Relaxed structures: P-62m Pd2Si(11-21) on P-6m2 WN(0001)

1 cell of Pd2Si(11-21) on 8 of WN(0001), with [1-213] along [5-4-10]; the film is strained by +3.5% and +1.6% in the plane and −2.0% along its normal. The learned potential PET-MAD placed the film on the substrate, for up to three pairs of terminations. DFT then relaxed up to 6 Å on each side of the interface, with the rest of the substrate held and the rest of the film rigid, and the same atoms of each slab alone.

The interface (32 N, 30 Pd, 15 Si and 32 W atoms), relaxed in r2SCAN+rVV10:
109
Lattice="-1.4224 7.3912 0 -7.1122 -2.4637 0 0 0 35.84" pbc="T T F"
N -7.106 -0.816 6.97
N -4.261 -0.816 6.97
N -5.683 1.647 6.97
N -2.838 1.647 6.97
N -7.106 4.111 6.97
N -4.261 4.111 6.97
N -1.416 4.111 6.97
N -2.838 6.575 6.97
W -7.107 -2.46 8.099
W -5.684 0.004 8.099
W -2.839 0.004 8.099
W -7.107 2.468 8.099
W -4.262 2.468 8.099
W -1.417 2.468 8.099
W -5.684 4.932 8.099
W -2.839 4.932 8.099
N -7.11 -0.819 9.637
N -4.265 -0.819 9.637
N -5.687 1.645 9.637
N -2.842 1.645 9.637
N -7.11 4.109 9.637
N -4.265 4.109 9.637
N -1.42 4.109 9.637
N -2.842 6.572 9.637
W -7.111 -2.462 11.008
W -5.688 0.002 11.008
W -2.843 0.002 11.008
W -7.111 2.466 11.008
W -4.266 2.466 11.008
W -1.421 2.466 11.008
W -5.688 4.93 11.008
W -2.844 4.93 11.008
N -2.857 1.662 12.447
N -7.133 4.112 12.447
N -7.124 -0.816 12.458
N -4.273 -0.815 12.476
N -5.697 1.655 12.458
N -4.275 4.114 12.45
N -1.437 4.117 12.484
N -2.853 6.577 12.452
W -5.697 0.007 13.89
W -2.836 0.001 13.89
W -0.029 0.011 13.891
W -7.109 2.452 13.892
W -4.289 2.487 13.891
W -1.409 2.471 13.894
W -5.684 4.923 13.89
W -2.875 4.947 13.917
N -7.105 -0.804 15.264
N -4.297 -0.801 15.285
N -5.698 1.632 15.264
N -2.853 1.65 15.255
N -7.12 4.111 15.253
N -1.475 4.139 15.351
N -4.267 4.153 15.353
N -2.884 6.548 15.351
W -2.909 0.045 16.741
W -0.02 0.014 16.694
W -7.114 2.466 16.702
W -4.288 2.475 16.7
W -1.426 2.467 16.703
W -5.764 4.963 16.74
W -5.697 0.01 16.791
W -2.868 4.943 16.901
Si -1.526 -0.233 18.805
Si -4.818 3.916 18.789
Si -0.95 3.828 18.889
Pd -7.071 -0.845 19.036
Pd -2.872 1.936 18.984
Pd -7.414 3.962 18.976
Pd -5.644 1.624 19.064
Pd -4.083 -0.918 19.206
Pd -2.874 4.958 19.727
Si -3.789 0.997 21.006
Si -6.91 5.157 20.987
Pd -0.801 -0.07 21.205
Pd -4.65 3.305 21.185
Pd -1.832 2.634 21.44
Pd -7.435 2.672 21.43
Pd -6.032 0.113 21.49
Pd -4.884 6.135 21.937
Si -2.703 4.864 22.1
Si -0.649 1.503 23.204
Si -5.869 2.255 23.196
Pd -3.322 1.202 23.42
Pd -6.952 4.716 23.415
Pd -4.199 3.961 23.82
Pd -2.685 6.585 23.822
Pd -1.269 4.018 23.86
Pd -5.9 0.123 24.342
Si -3.693 -1.152 24.377
Si -2.926 2.78 25.464
Si -8.136 3.615 25.463
Pd -0.803 1.15 25.765
Pd -5.662 2.588 25.764
Pd -3.584 0.547 26.117
Pd -6.534 5.3 26.118
Pd -3.602 5.363 26.175
Pd -1.084 3.914 26.535
Si -6.015 0.196 26.798
Si -2.064 0.112 27.941
Pd -3.306 2.687 27.896
Pd -8.249 3.988 27.895
Si -5.393 4.205 27.944
Pd -4.462 -0.703 28.404
Pd -0.529 1.892 28.461
Pd -6.168 1.987 28.46
Si -1.445 4.121 28.885
Pd -3.49 5.302 28.923

The strained slab of P-62m Pd2Si(11-21) alone (30 Pd and 15 Si atoms), relaxed in r2SCAN+rVV10:
45
Lattice="-1.4224 7.3912 0 -7.1122 -2.4637 0 0 0 23.04" pbc="T T F"
Pd -2.663 2.283 6.526
Si -4.803 3.839 6.469
Si -1.773 0.011 6.587
Pd -7.184 3.806 6.578
Pd -3.98 -1.111 6.791
Pd -5.414 1.539 6.773
Pd -7.006 -0.976 6.86
Si -7.783 1.312 6.979
Pd -2.822 5.037 7.174
Si -3.576 0.906 8.373
Si -6.956 5.226 8.474
Pd -0.846 -0.161 8.842
Pd -4.484 3.19 8.831
Pd -1.705 2.575 9.077
Pd -7.396 2.703 9.069
Pd -5.881 0.244 9.18
Pd -4.864 6.078 9.529
Si -2.697 4.827 9.627
Si -5.843 2.281 10.849
Pd -3.388 1.19 10.94
Si -0.623 1.461 10.87
Pd -6.995 4.816 10.945
Pd -4.179 3.947 11.418
Pd -2.666 6.572 11.42
Pd -1.25 4.005 11.457
Pd -5.881 0.11 11.94
Si -3.674 -1.165 11.975
Si -2.906 2.767 13.061
Si -8.117 3.602 13.061
Pd -0.784 1.137 13.362
Pd -5.642 2.575 13.362
Pd -3.565 0.534 13.714
Pd -6.514 5.287 13.715
Pd -3.582 5.35 13.773
Pd -1.065 3.901 14.133
Si -5.996 0.183 14.396
Si -2.045 0.099 15.539
Pd -3.287 2.674 15.494
Pd -8.23 3.974 15.493
Si -5.374 4.192 15.541
Pd -4.442 -0.716 16.002
Pd -0.509 1.879 16.058
Pd -6.148 1.973 16.058
Si -1.426 4.108 16.482
Pd -3.471 5.289 16.521
